Relaxed structures from a DFT study of an adlayer of Al(CH3) on Ir(211)

They can include metastable forms and reference structures, such as a clean host or a free molecule. Learned potentials proposed many of the starting structures, and made any amorphous part.

A slab (AlCH3Ir72), relaxed in rev-vdW-DF2 with the first 36 atoms held:
77
Lattice="10.5678 0 0 -2.1136 10.3543 0 0 0 27.5" pbc="T T F"
Ir 9.511 0.863 6
Ir 7.397 2.589 6
Ir 5.284 4.314 6
Ir 3.17 6.04 6
Ir 1.057 7.766 6
Ir -1.057 9.492 6
Ir 3.523 0 6.788
Ir 1.409 1.726 6.788
Ir -0.705 3.451 6.788
Ir 7.75 5.177 6.788
Ir 5.636 6.903 6.788
Ir 3.523 8.629 6.788
Ir 5.988 0.863 7.575
Ir 3.875 2.589 7.575
Ir 1.761 4.314 7.575
Ir -0.352 6.04 7.575
Ir 8.102 7.766 7.575
Ir 5.988 9.492 7.575
Ir 0 0 8.363
Ir 8.454 1.726 8.363
Ir 6.341 3.451 8.363
Ir 4.227 5.177 8.363
Ir 2.114 6.903 8.363
Ir 0 8.629 8.363
Ir 2.466 0.863 9.151
Ir 0.352 2.589 9.151
Ir 8.806 4.314 9.151
Ir 6.693 6.04 9.151
Ir 4.579 7.766 9.151
Ir 2.466 9.492 9.151
Ir 7.045 0 9.938
Ir 4.932 1.726 9.938
Ir 2.818 3.451 9.938
Ir 0.705 5.177 9.938
Ir -1.409 6.903 9.938
Ir 7.045 8.629 9.938
Ir 9.494 0.846 10.718
Ir 7.382 2.57 10.717
Ir 5.271 4.294 10.718
Ir 3.161 6.019 10.705
Ir 1.042 7.748 10.723
Ir -1.076 9.478 10.705
Ir 1.388 1.701 11.453
Ir 9.842 3.423 11.461
Ir 7.727 5.15 11.461
Ir 5.617 6.877 11.453
Ir 3.496 8.598 11.463
Ir 1.385 10.322 11.463
Ir 5.992 0.868 12.255
Ir 3.877 2.594 12.255
Ir 1.766 4.327 12.256
Ir -0.352 6.04 12.253
Ir 8.113 7.772 12.256
Ir 5.993 9.495 12.255
Ir 8.454 1.722 13.148
Ir 6.337 3.45 13.147
Ir 4.224 5.175 13.14
Ir 8.453 10.351 13.141
Ir 2.137 6.897 13.166
Ir -0.01 8.65 13.166
Ir 2.451 0.869 13.783
Ir 0.338 2.56 13.779
Ir 8.795 4.3 13.784
Ir 6.668 6.02 13.779
Ir 4.588 7.753 13.783
Ir 2.467 9.493 13.802
Ir 4.872 1.665 14.503
Ir 2.756 3.385 14.5
Ir 0.643 5.101 14.504
Ir 9.097 6.827 14.504
Ir 6.993 8.555 14.5
Ir 4.884 10.283 14.503
Al 0.895 7.567 15.365
C 1.413 8.197 17.152
H 2.503 8.113 17.281
H 1.126 9.251 17.279
H 0.916 7.597 17.929

A slab (Al3C3H9Ir72), relaxed in rev-vdW-DF2 with the first 36 atoms held:
87
Lattice="10.5678 0 0 -2.1136 10.3543 0 0 0 27.5" pbc="T T F"
Ir 9.511 0.863 6
Ir 7.397 2.589 6
Ir 5.284 4.314 6
Ir 3.17 6.04 6
Ir 1.057 7.766 6
Ir -1.057 9.492 6
Ir 3.523 0 6.788
Ir 1.409 1.726 6.788
Ir -0.705 3.451 6.788
Ir 7.75 5.177 6.788
Ir 5.636 6.903 6.788
Ir 3.523 8.629 6.788
Ir 5.988 0.863 7.575
Ir 3.875 2.589 7.575
Ir 1.761 4.314 7.575
Ir -0.352 6.04 7.575
Ir 8.102 7.766 7.575
Ir 5.988 9.492 7.575
Ir 0 0 8.363
Ir 8.454 1.726 8.363
Ir 6.341 3.451 8.363
Ir 4.227 5.177 8.363
Ir 2.114 6.903 8.363
Ir 0 8.629 8.363
Ir 2.466 0.863 9.151
Ir 0.352 2.589 9.151
Ir 8.806 4.314 9.151
Ir 6.693 6.04 9.151
Ir 4.579 7.766 9.151
Ir 2.466 9.492 9.151
Ir 7.045 0 9.938
Ir 4.932 1.726 9.938
Ir 2.818 3.451 9.938
Ir 0.705 5.177 9.938
Ir -1.409 6.903 9.938
Ir 7.045 8.629 9.938
Ir 9.496 0.845 10.693
Ir 7.383 2.57 10.718
Ir 5.269 4.296 10.693
Ir 3.155 6.022 10.718
Ir 1.042 7.748 10.693
Ir -1.072 9.473 10.718
Ir 1.388 1.695 11.467
Ir 9.837 3.424 11.467
Ir 7.728 5.146 11.467
Ir 5.61 6.876 11.467
Ir 3.501 8.597 11.467
Ir 1.383 10.327 11.467
Ir 5.987 0.861 12.253
Ir 3.885 2.602 12.258
Ir 1.76 4.313 12.253
Ir -0.342 6.053 12.258
Ir 8.101 7.764 12.253
Ir 5.999 9.504 12.258
Ir 10.557 0.018 13.147
Ir 8.473 1.719 13.148
Ir 6.33 3.469 13.147
Ir 4.246 5.17 13.148
Ir 2.103 6.92 13.147
Ir 0.019 8.621 13.148
Ir 2.448 0.841 13.811
Ir 0.359 2.597 13.799
Ir 8.789 4.293 13.811
Ir 6.7 6.048 13.799
Ir 4.562 7.744 13.811
Ir 2.472 9.5 13.799
Ir 4.88 1.664 14.508
Ir 2.768 3.389 14.508
Ir 0.653 5.116 14.508
Ir 9.109 6.84 14.508
Ir 6.994 8.567 14.508
Ir 4.882 10.292 14.508
Al 7.246 2.405 15.362
Al 3.019 5.856 15.362
Al -1.208 9.307 15.362
C 7.747 3.028 17.158
C 3.525 6.477 17.158
C -0.703 9.927 17.159
H 1.15 0.636 17.279
H 8.838 2.973 17.289
H 7.435 4.075 17.294
H 4.612 6.374 17.302
H 3.258 7.537 17.281
H 0.382 9.817 17.306
H 7.263 2.409 17.928
H 3.006 5.886 17.928
H -1.229 9.342 17.928

A slab (Al3C3H9Ir72), relaxed in rev-vdW-DF2 with the first 36 atoms held:
87
Lattice="10.5678 0 0 -2.1136 10.3543 0 0 0 27.5" pbc="T T F"
Ir 9.511 0.863 6
Ir 7.397 2.589 6
Ir 5.284 4.314 6
Ir 3.17 6.04 6
Ir 1.057 7.766 6
Ir -1.057 9.492 6
Ir 3.523 0 6.788
Ir 1.409 1.726 6.788
Ir -0.705 3.451 6.788
Ir 7.75 5.177 6.788
Ir 5.636 6.903 6.788
Ir 3.523 8.629 6.788
Ir 5.988 0.863 7.575
Ir 3.875 2.589 7.575
Ir 1.761 4.314 7.575
Ir -0.352 6.04 7.575
Ir 8.102 7.766 7.575
Ir 5.988 9.492 7.575
Ir 0 0 8.363
Ir 8.454 1.726 8.363
Ir 6.341 3.451 8.363
Ir 4.227 5.177 8.363
Ir 2.114 6.903 8.363
Ir 0 8.629 8.363
Ir 2.466 0.863 9.151
Ir 0.352 2.589 9.151
Ir 8.806 4.314 9.151
Ir 6.693 6.04 9.151
Ir 4.579 7.766 9.151
Ir 2.466 9.492 9.151
Ir 7.045 0 9.938
Ir 4.932 1.726 9.938
Ir 2.818 3.451 9.938
Ir 0.705 5.177 9.938
Ir -1.409 6.903 9.938
Ir 7.045 8.629 9.938
Ir 9.501 0.843 10.688
Ir 7.383 2.569 10.71
Ir 5.266 4.297 10.711
Ir 3.148 6.028 10.7
Ir 1.044 7.745 10.702
Ir -1.07 9.472 10.717
Ir 1.389 1.696 11.469
Ir 9.839 3.425 11.459
Ir 7.722 5.143 11.477
Ir 5.612 6.873 11.464
Ir 3.505 8.608 11.461
Ir 1.383 10.324 11.472
Ir 5.987 0.872 12.26
Ir 3.887 2.59 12.258
Ir 1.769 4.32 12.255
Ir -0.347 6.052 12.256
Ir 8.103 7.768 12.251
Ir 5.998 9.503 12.256
Ir 8.471 1.713 13.124
Ir 4.21 5.192 13.134
Ir 2.112 6.905 13.129
Ir -0.005 0.021 13.15
Ir 6.362 3.475 13.198
Ir 0.021 8.62 13.156
Ir 2.465 0.853 13.817
Ir 0.332 2.591 13.79
Ir 8.831 4.302 13.813
Ir 6.687 6.065 13.818
Ir 4.551 7.738 13.785
Ir 2.468 9.478 13.796
Ir 4.897 1.676 14.549
Ir 2.746 3.378 14.497
Ir 0.665 5.117 14.504
Ir 9.107 6.843 14.507
Ir 6.987 8.579 14.51
Ir 4.877 10.266 14.496
Al 7.371 2.272 15.383
Al 4.983 4.223 15.384
Al -1.206 9.309 15.362
C 8.093 2.791 17.138
C 5.383 5.019 17.138
H 8.324 3.863 17.199
H 6.397 5.44 17.187
C -0.729 9.955 17.157
H 1.072 0.649 17.275
H 9.03 2.228 17.283
H 4.662 5.838 17.295
H 0.36 9.899 17.302
H 7.396 2.527 17.947
H 5.261 4.282 17.946
H -1.224 9.346 17.928

A slab (Al3C3H9Ir72), relaxed in rev-vdW-DF2 with the first 36 atoms held:
87
Lattice="10.5678 0 0 -2.1136 10.3543 0 0 0 27.5" pbc="T T F"
Ir 9.511 0.863 6
Ir 7.397 2.589 6
Ir 5.284 4.314 6
Ir 3.17 6.04 6
Ir 1.057 7.766 6
Ir -1.057 9.492 6
Ir 3.523 0 6.788
Ir 1.409 1.726 6.788
Ir -0.705 3.451 6.788
Ir 7.75 5.177 6.788
Ir 5.636 6.903 6.788
Ir 3.523 8.629 6.788
Ir 5.988 0.863 7.575
Ir 3.875 2.589 7.575
Ir 1.761 4.314 7.575
Ir -0.352 6.04 7.575
Ir 8.102 7.766 7.575
Ir 5.988 9.492 7.575
Ir 0 0 8.363
Ir 8.454 1.726 8.363
Ir 6.341 3.451 8.363
Ir 4.227 5.177 8.363
Ir 2.114 6.903 8.363
Ir 0 8.629 8.363
Ir 2.466 0.863 9.151
Ir 0.352 2.589 9.151
Ir 8.806 4.314 9.151
Ir 6.693 6.04 9.151
Ir 4.579 7.766 9.151
Ir 2.466 9.492 9.151
Ir 7.045 0 9.938
Ir 4.932 1.726 9.938
Ir 2.818 3.451 9.938
Ir 0.705 5.177 9.938
Ir -1.409 6.903 9.938
Ir 7.045 8.629 9.938
Ir 9.498 0.842 10.711
Ir 7.381 2.57 10.71
Ir 5.266 4.3 10.688
Ir 3.154 6.023 10.717
Ir 1.039 7.749 10.703
Ir -1.064 9.467 10.7
Ir 1.385 1.696 11.464
Ir 9.835 3.417 11.477
Ir 7.728 5.148 11.459
Ir 5.611 6.877 11.469
Ir 3.498 8.597 11.472
Ir 1.392 10.332 11.461
Ir 5.998 0.863 12.26
Ir 3.884 2.601 12.256
Ir 1.763 4.315 12.251
Ir -0.342 6.048 12.256
Ir 8.106 7.774 12.255
Ir 5.988 9.504 12.258
Ir 6.325 3.465 13.124
Ir 4.248 5.176 13.15
Ir 0.002 8.627 13.129
Ir -2.096 10.341 13.133
Ir 8.473 1.751 13.198
Ir 2.101 6.922 13.156
Ir 2.444 0.83 13.785
Ir 0.378 2.588 13.818
Ir 8.789 4.335 13.813
Ir 6.699 6.02 13.79
Ir 4.57 7.763 13.817
Ir 2.452 9.491 13.796
Ir 4.856 1.655 14.496
Ir 2.781 3.384 14.51
Ir 0.656 5.114 14.508
Ir 9.107 6.852 14.504
Ir 6.988 8.543 14.497
Ir 4.89 10.31 14.549
Al 9.482 0.55 15.384
Al 7.092 2.499 15.383
Al 3.021 5.856 15.362
C 10.182 1.096 17.139
C 7.46 3.312 17.137
H -0.189 2.175 17.196
H 8.459 3.768 17.187
C 3.562 6.449 17.157
H 0.568 0.563 17.289
H 6.711 4.105 17.29
H 4.655 6.373 17.265
H 3.27 7.498 17.315
H 9.49 0.814 17.947
H 7.362 2.574 17.946
H 3.083 5.825 17.928

A slab (Al3C3H9Ir72), relaxed in rev-vdW-DF2 with the first 36 atoms held:
87
Lattice="10.5678 0 0 -2.1136 10.3543 0 0 0 27.5" pbc="T T F"
Ir 9.511 0.863 6
Ir 7.397 2.589 6
Ir 5.284 4.314 6
Ir 3.17 6.04 6
Ir 1.057 7.766 6
Ir -1.057 9.492 6
Ir 3.523 0 6.788
Ir 1.409 1.726 6.788
Ir -0.705 3.451 6.788
Ir 7.75 5.177 6.788
Ir 5.636 6.903 6.788
Ir 3.523 8.629 6.788
Ir 5.988 0.863 7.575
Ir 3.875 2.589 7.575
Ir 1.761 4.314 7.575
Ir -0.352 6.04 7.575
Ir 8.102 7.766 7.575
Ir 5.988 9.492 7.575
Ir 0 0 8.363
Ir 8.454 1.726 8.363
Ir 6.341 3.451 8.363
Ir 4.227 5.177 8.363
Ir 2.114 6.903 8.363
Ir 0 8.629 8.363
Ir 2.466 0.863 9.151
Ir 0.352 2.589 9.151
Ir 8.806 4.314 9.151
Ir 6.693 6.04 9.151
Ir 4.579 7.766 9.151
Ir 2.466 9.492 9.151
Ir 7.045 0 9.938
Ir 4.932 1.726 9.938
Ir 2.818 3.451 9.938
Ir 0.705 5.177 9.938
Ir -1.409 6.903 9.938
Ir 7.045 8.629 9.938
Ir 9.494 0.846 10.717
Ir 7.38 2.572 10.702
Ir 5.277 4.29 10.7
Ir 3.157 6.019 10.711
Ir 1.04 7.748 10.71
Ir -1.075 9.477 10.688
Ir 1.384 1.7 11.469
Ir 9.839 3.42 11.472
Ir 7.733 5.155 11.461
Ir 5.612 6.873 11.464
Ir 3.494 8.595 11.477
Ir 1.388 10.325 11.459
Ir 5.999 0.871 12.256
Ir 3.879 2.597 12.255
Ir 1.76 4.326 12.258
Ir -0.343 6.041 12.26
Ir 8.111 7.778 12.256
Ir 5.991 9.492 12.251
Ir 6.343 3.45 13.129
Ir 4.245 5.164 13.134
Ir -0.016 8.642 13.124
Ir 0.021 -0.001 13.15
Ir 8.441 1.745 13.155
Ir 2.133 6.929 13.198
Ir 2.472 0.844 13.79
Ir 0.343 2.586 13.817
Ir 8.793 4.314 13.796
Ir 6.671 6.007 13.786
Ir 4.605 7.765 13.818
Ir 2.448 9.512 13.813
Ir 4.88 1.675 14.504
Ir 2.761 3.366 14.497
Ir 0.663 5.133 14.549
Ir 9.083 6.832 14.496
Ir 7.008 8.562 14.51
Ir 4.883 10.291 14.507
Al 9.361 0.68 15.362
Al 3.142 5.727 15.384
Al 0.752 7.677 15.383
C 3.842 6.274 17.139
C 1.119 8.486 17.138
H 0.42 1.31 17.241
C 9.891 1.284 17.157
H 4.064 7.349 17.186
H 2.128 8.917 17.201
H 9.505 2.298 17.339
H 4.781 5.721 17.299
H 0.388 9.298 17.281
H 9.489 0.606 17.924
H 3.139 6.017 17.945
H 0.992 7.752 17.948

A slab (Al4C4H12Ir72), relaxed in rev-vdW-DF2 with the first 36 atoms held:
92
Lattice="10.5678 0 0 -2.1136 10.3543 0 0 0 27.5" pbc="T T F"
Ir 9.511 0.863 6
Ir 7.397 2.589 6
Ir 5.284 4.314 6
Ir 3.17 6.04 6
Ir 1.057 7.766 6
Ir -1.057 9.492 6
Ir 3.523 0 6.788
Ir 1.409 1.726 6.788
Ir -0.705 3.451 6.788
Ir 7.75 5.177 6.788
Ir 5.636 6.903 6.788
Ir 3.523 8.629 6.788
Ir 5.988 0.863 7.575
Ir 3.875 2.589 7.575
Ir 1.761 4.314 7.575
Ir -0.352 6.04 7.575
Ir 8.102 7.766 7.575
Ir 5.988 9.492 7.575
Ir 0 0 8.363
Ir 8.454 1.726 8.363
Ir 6.341 3.451 8.363
Ir 4.227 5.177 8.363
Ir 2.114 6.903 8.363
Ir 0 8.629 8.363
Ir 2.466 0.863 9.151
Ir 0.352 2.589 9.151
Ir 8.806 4.314 9.151
Ir 6.693 6.04 9.151
Ir 4.579 7.766 9.151
Ir 2.466 9.492 9.151
Ir 7.045 0 9.938
Ir 4.932 1.726 9.938
Ir 2.818 3.451 9.938
Ir 0.705 5.177 9.938
Ir -1.409 6.903 9.938
Ir 7.045 8.629 9.938
Ir 9.496 0.843 10.708
Ir 7.381 2.57 10.708
Ir 5.27 4.297 10.683
Ir 3.156 6.02 10.708
Ir 1.04 7.747 10.708
Ir -1.071 9.474 10.683
Ir 1.386 1.701 11.466
Ir 9.836 3.418 11.48
Ir 7.73 5.15 11.466
Ir 5.613 6.878 11.466
Ir 3.495 8.595 11.48
Ir 1.39 10.327 11.466
Ir 6 0.866 12.257
Ir 3.884 2.599 12.254
Ir 1.762 4.325 12.257
Ir -0.341 6.043 12.257
Ir 8.111 7.776 12.254
Ir 5.989 9.503 12.257
Ir 6.33 3.466 13.123
Ir 4.244 5.169 13.122
Ir -0.01 8.643 13.123
Ir -2.097 10.347 13.122
Ir 8.473 1.748 13.186
Ir 2.132 6.925 13.186
Ir 2.445 0.837 13.791
Ir 0.369 2.587 13.823
Ir 8.802 4.33 13.823
Ir 6.673 6.014 13.79
Ir 4.596 7.764 13.823
Ir 2.462 9.508 13.823
Ir 4.86 1.667 14.5
Ir 2.775 3.369 14.5
Ir 0.672 5.136 14.549
Ir 9.087 6.844 14.5
Ir 7.002 8.546 14.5
Ir 4.899 10.314 14.549
Al 9.488 0.556 15.38
Al 7.103 2.503 15.38
Al 3.147 5.733 15.38
Al 0.762 7.68 15.38
C 10.202 1.085 17.136
C 7.495 3.298 17.138
C 3.863 6.264 17.135
C 1.153 8.473 17.139
H -0.14 2.159 17.192
H 8.511 3.712 17.194
H 4.069 7.342 17.197
H 2.162 8.905 17.189
H 0.574 0.529 17.287
H 6.781 4.123 17.292
H 4.814 5.725 17.276
H 0.424 9.283 17.304
H 9.504 0.822 17.945
H 7.361 2.562 17.944
H 3.175 5.982 17.946
H 1.04 7.729 17.942

A slab (Al4C4H12Ir72), relaxed in rev-vdW-DF2 with the first 36 atoms held:
92
Lattice="10.5678 0 0 -2.1136 10.3543 0 0 0 27.5" pbc="T T F"
Ir 9.511 0.863 6
Ir 7.397 2.589 6
Ir 5.284 4.314 6
Ir 3.17 6.04 6
Ir 1.057 7.766 6
Ir -1.057 9.492 6
Ir 3.523 0 6.788
Ir 1.409 1.726 6.788
Ir -0.705 3.451 6.788
Ir 7.75 5.177 6.788
Ir 5.636 6.903 6.788
Ir 3.523 8.629 6.788
Ir 5.988 0.863 7.575
Ir 3.875 2.589 7.575
Ir 1.761 4.314 7.575
Ir -0.352 6.04 7.575
Ir 8.102 7.766 7.575
Ir 5.988 9.492 7.575
Ir 0 0 8.363
Ir 8.454 1.726 8.363
Ir 6.341 3.451 8.363
Ir 4.227 5.177 8.363
Ir 2.114 6.903 8.363
Ir 0 8.629 8.363
Ir 2.466 0.863 9.151
Ir 0.352 2.589 9.151
Ir 8.806 4.314 9.151
Ir 6.693 6.04 9.151
Ir 4.579 7.766 9.151
Ir 2.466 9.492 9.151
Ir 7.045 0 9.938
Ir 4.932 1.726 9.938
Ir 2.818 3.451 9.938
Ir 0.705 5.177 9.938
Ir -1.409 6.903 9.938
Ir 7.045 8.629 9.938
Ir 9.496 0.843 10.708
Ir 7.381 2.57 10.708
Ir 5.27 4.297 10.683
Ir 3.155 6.02 10.708
Ir 1.041 7.747 10.708
Ir -1.071 9.474 10.683
Ir 1.386 1.701 11.466
Ir 9.836 3.418 11.48
Ir 7.73 5.15 11.466
Ir 5.613 6.878 11.466
Ir 3.495 8.595 11.48
Ir 1.39 10.327 11.466
Ir 5.999 0.866 12.257
Ir 3.883 2.599 12.254
Ir 1.762 4.326 12.257
Ir -0.341 6.043 12.257
Ir 8.111 7.776 12.254
Ir 5.989 9.503 12.257
Ir 6.33 3.466 13.122
Ir 4.244 5.17 13.123
Ir -0.011 8.643 13.122
Ir -2.097 10.347 13.123
Ir 8.472 1.748 13.186
Ir 2.132 6.925 13.186
Ir 2.445 0.837 13.79
Ir 0.369 2.587 13.823
Ir 8.802 4.331 13.823
Ir 6.672 6.015 13.79
Ir 4.596 7.765 13.823
Ir 2.461 9.508 13.823
Ir 4.86 1.667 14.5
Ir 2.775 3.369 14.5
Ir 0.671 5.137 14.549
Ir 9.087 6.844 14.5
Ir 7.002 8.546 14.5
Ir 4.899 10.314 14.549
Al 9.486 0.556 15.38
Al 7.102 2.504 15.379
Al 3.146 5.734 15.38
Al 0.761 7.681 15.379
C 10.185 1.083 17.144
C 7.493 3.312 17.131
C 3.845 6.261 17.143
C 1.154 8.493 17.13
H -0.111 2.146 17.187
H 8.525 3.684 17.201
H 4.111 7.327 17.188
H 2.184 8.868 17.197
H 0.527 0.487 17.326
H 6.812 4.17 17.257
H 4.759 5.672 17.323
H 0.47 9.348 17.256
H 9.457 0.864 17.94
H 7.312 2.596 17.947
H 3.121 6.037 17.941
H 0.978 7.777 17.947

A slab (Al4C4H12Ir72), relaxed in rev-vdW-DF2 with the first 36 atoms held:
92
Lattice="10.5678 0 0 -2.1136 10.3543 0 0 0 27.5" pbc="T T F"
Ir 9.511 0.863 6
Ir 7.397 2.589 6
Ir 5.284 4.314 6
Ir 3.17 6.04 6
Ir 1.057 7.766 6
Ir -1.057 9.492 6
Ir 3.523 0 6.788
Ir 1.409 1.726 6.788
Ir -0.705 3.451 6.788
Ir 7.75 5.177 6.788
Ir 5.636 6.903 6.788
Ir 3.523 8.629 6.788
Ir 5.988 0.863 7.575
Ir 3.875 2.589 7.575
Ir 1.761 4.314 7.575
Ir -0.352 6.04 7.575
Ir 8.102 7.766 7.575
Ir 5.988 9.492 7.575
Ir 0 0 8.363
Ir 8.454 1.726 8.363
Ir 6.341 3.451 8.363
Ir 4.227 5.177 8.363
Ir 2.114 6.903 8.363
Ir 0 8.629 8.363
Ir 2.466 0.863 9.151
Ir 0.352 2.589 9.151
Ir 8.806 4.314 9.151
Ir 6.693 6.04 9.151
Ir 4.579 7.766 9.151
Ir 2.466 9.492 9.151
Ir 7.045 0 9.938
Ir 4.932 1.726 9.938
Ir 2.818 3.451 9.938
Ir 0.705 5.177 9.938
Ir -1.409 6.903 9.938
Ir 7.045 8.629 9.938
Ir 9.492 0.85 10.685
Ir 7.383 2.571 10.715
Ir 5.275 4.293 10.685
Ir 3.16 6.018 10.703
Ir 1.04 7.744 10.71
Ir -1.076 9.476 10.703
Ir 1.389 1.699 11.466
Ir 9.839 3.427 11.474
Ir 7.731 5.148 11.474
Ir 5.614 6.878 11.466
Ir 3.496 8.595 11.474
Ir 1.382 10.321 11.474
Ir 5.991 0.866 12.248
Ir 3.889 2.598 12.251
Ir 1.76 4.322 12.257
Ir -0.344 6.05 12.269
Ir 8.11 7.766 12.258
Ir 5.996 9.507 12.251
Ir 10.548 0.02 13.108
Ir 8.473 1.729 13.147
Ir 6.34 3.47 13.147
Ir 4.251 5.161 13.108
Ir 2.131 6.915 13.167
Ir 0.009 8.648 13.167
Ir 2.446 0.846 13.819
Ir 0.352 2.585 13.8
Ir 8.808 4.316 13.825
Ir 6.69 6.039 13.8
Ir 4.567 7.742 13.819
Ir 2.484 9.514 13.822
Ir 4.883 1.674 14.508
Ir 2.763 3.363 14.489
Ir 6.97 8.557 14.49
Ir 4.891 10.295 14.508
Ir 0.687 5.121 14.552
Ir 9.108 6.874 14.552
Al 7.249 2.406 15.361
Al 3.221 5.686 15.384
Al 0.887 7.556 15.396
Al -1.411 9.468 15.384
C 4.054 6.002 17.141
C 1.526 8.333 17.098
C -1.245 10.334 17.146
H 1.745 0.639 17.215
C 7.764 3.028 17.155
H 4.838 5.232 17.239
H 4.531 6.989 17.215
H 2.615 8.235 17.188
H 1.281 9.402 17.156
H -0.038 0.597 17.263
H 8.859 3.015 17.262
H 7.415 4.06 17.313
H 7.321 2.38 17.927
H 1.053 7.815 17.948
H 3.337 5.88 17.966
H -1.213 9.599 17.963

A slab (Al4C4H12Ir72), relaxed in rev-vdW-DF2 with the first 36 atoms held:
92
Lattice="10.5678 0 0 -2.1136 10.3543 0 0 0 27.5" pbc="T T F"
Ir 9.511 0.863 6
Ir 7.397 2.589 6
Ir 5.284 4.314 6
Ir 3.17 6.04 6
Ir 1.057 7.766 6
Ir -1.057 9.492 6
Ir 3.523 0 6.788
Ir 1.409 1.726 6.788
Ir -0.705 3.451 6.788
Ir 7.75 5.177 6.788
Ir 5.636 6.903 6.788
Ir 3.523 8.629 6.788
Ir 5.988 0.863 7.575
Ir 3.875 2.589 7.575
Ir 1.761 4.314 7.575
Ir -0.352 6.04 7.575
Ir 8.102 7.766 7.575
Ir 5.988 9.492 7.575
Ir 0 0 8.363
Ir 8.454 1.726 8.363
Ir 6.341 3.451 8.363
Ir 4.227 5.177 8.363
Ir 2.114 6.903 8.363
Ir 0 8.629 8.363
Ir 2.466 0.863 9.151
Ir 0.352 2.589 9.151
Ir 8.806 4.314 9.151
Ir 6.693 6.04 9.151
Ir 4.579 7.766 9.151
Ir 2.466 9.492 9.151
Ir 7.045 0 9.938
Ir 4.932 1.726 9.938
Ir 2.818 3.451 9.938
Ir 0.705 5.177 9.938
Ir -1.409 6.903 9.938
Ir 7.045 8.629 9.938
Ir 9.494 0.842 10.71
Ir 7.378 2.574 10.703
Ir 5.264 4.301 10.686
Ir 3.156 6.023 10.715
Ir 1.048 7.744 10.685
Ir -1.068 9.469 10.703
Ir 1.382 1.692 11.474
Ir 9.836 3.419 11.473
Ir 7.73 5.15 11.466
Ir 5.612 6.879 11.474
Ir 3.504 8.6 11.474
Ir 1.387 10.33 11.466
Ir 1.764 4.317 12.248
Ir 5.996 0.863 12.257
Ir 3.882 2.604 12.252
Ir -0.338 6.05 12.251
Ir 8.101 7.774 12.257
Ir 5.997 9.502 12.269
Ir 6.32 3.472 13.108
Ir 4.245 5.18 13.147
Ir 2.113 6.921 13.147
Ir 0.024 8.613 13.108
Ir 0.018 0.012 13.167
Ir 8.463 1.745 13.167
Ir 2.453 0.839 13.819
Ir 0.37 2.611 13.822
Ir 8.786 4.297 13.819
Ir 6.693 6.037 13.8
Ir 4.581 7.767 13.825
Ir 2.463 9.491 13.8
Ir 4.856 1.654 14.489
Ir 2.777 3.393 14.508
Ir 0.655 5.125 14.507
Ir 9.104 6.814 14.489
Ir 7.027 8.572 14.552
Ir 4.88 10.326 14.552
Al 9.341 0.653 15.396
Al 7.042 2.566 15.384
Al 3.022 5.858 15.361
Al -1.007 9.137 15.385
C 9.979 1.43 17.098
C 7.2 3.435 17.145
C -0.176 9.461 17.141
H 2.413 0.095 17.212
H 0.504 1.366 17.171
H 9.702 2.49 17.172
H 8.072 4.101 17.213
C 3.532 6.484 17.155
H 0.609 8.694 17.245
H 6.289 4.046 17.26
H 4.62 6.394 17.292
H 3.257 7.543 17.279
H 9.534 0.888 17.948
H 3.023 5.89 17.928
H 7.238 2.701 17.963
H -0.894 9.343 17.966

A slab (Al6C6H18Ir72), relaxed in rev-vdW-DF2 with the first 36 atoms held:
102
Lattice="10.5678 0 0 -2.1136 10.3543 0 0 0 27.5" pbc="T T F"
Ir 9.511 0.863 6
Ir 7.397 2.589 6
Ir 5.284 4.314 6
Ir 3.17 6.04 6
Ir 1.057 7.766 6
Ir -1.057 9.492 6
Ir 3.523 0 6.788
Ir 1.409 1.726 6.788
Ir -0.705 3.451 6.788
Ir 7.75 5.177 6.788
Ir 5.636 6.903 6.788
Ir 3.523 8.629 6.788
Ir 5.988 0.863 7.575
Ir 3.875 2.589 7.575
Ir 1.761 4.314 7.575
Ir -0.352 6.04 7.575
Ir 8.102 7.766 7.575
Ir 5.988 9.492 7.575
Ir 0 0 8.363
Ir 8.454 1.726 8.363
Ir 6.341 3.451 8.363
Ir 4.227 5.177 8.363
Ir 2.114 6.903 8.363
Ir 0 8.629 8.363
Ir 2.466 0.863 9.151
Ir 0.352 2.589 9.151
Ir 8.806 4.314 9.151
Ir 6.693 6.04 9.151
Ir 4.579 7.766 9.151
Ir 2.466 9.492 9.151
Ir 7.045 0 9.938
Ir 4.932 1.726 9.938
Ir 2.818 3.451 9.938
Ir 0.705 5.177 9.938
Ir -1.409 6.903 9.938
Ir 7.045 8.629 9.938
Ir 9.497 0.85 10.707
Ir 7.384 2.577 10.703
Ir 5.273 4.297 10.683
Ir 3.158 6.024 10.703
Ir 1.043 7.75 10.712
Ir -1.072 9.469 10.684
Ir 1.38 1.706 11.475
Ir 9.837 3.437 11.5
Ir 7.747 5.157 11.493
Ir 5.623 6.878 11.476
Ir 3.504 8.6 11.481
Ir 1.394 10.33 11.469
Ir 1.76 4.325 12.24
Ir 5.992 9.507 12.242
Ir 6.004 0.865 12.253
Ir 3.879 2.603 12.253
Ir -0.347 6.043 12.284
Ir 8.116 7.765 12.284
Ir 6.324 3.472 13.111
Ir 4.241 5.175 13.115
Ir -0.009 8.643 13.109
Ir -2.09 10.343 13.104
Ir 8.475 1.734 13.154
Ir 2.128 6.928 13.166
Ir 2.454 0.844 13.793
Ir 0.385 2.574 13.826
Ir 6.654 6.021 13.793
Ir 4.587 7.777 13.822
Ir 2.464 9.512 13.825
Ir 8.766 4.266 13.942
Ir 4.869 1.672 14.488
Ir 2.791 3.366 14.496
Ir 6.97 8.578 14.543
Ir 4.893 10.338 14.54
Ir 0.749 5.129 14.58
Ir 9.105 6.879 14.625
Al 9.482 0.575 15.36
Al 7.136 2.581 15.37
Al 3.175 5.728 15.388
Al 0.821 7.71 15.364
Al 9.508 5.032 16.265
Al 8.04 7.855 16.585
C 10.247 1.124 17.101
H 0.002 2.174 17.107
C 3.948 6.252 17.128
C 1.266 8.502 17.12
H 4.226 7.315 17.163
H 2.309 8.845 17.179
H 0.585 0.517 17.276
C 6.973 2.932 17.315
H 4.861 5.649 17.265
H 0.622 9.384 17.271
H 6.679 3.978 17.501
H 6.158 2.284 17.676
H 9.549 0.957 17.936
H 7.874 2.709 17.902
H 1.086 7.789 17.942
H 3.258 6.032 17.956
C -0.964 4.833 18.217
H -0.579 3.844 18.504
C 7.89 7.981 18.532
H -0.249 5.59 18.582
H 8.646 4.991 18.729
H 7.382 8.913 18.818
H 7.292 7.138 18.914
H 8.875 7.95 19.021
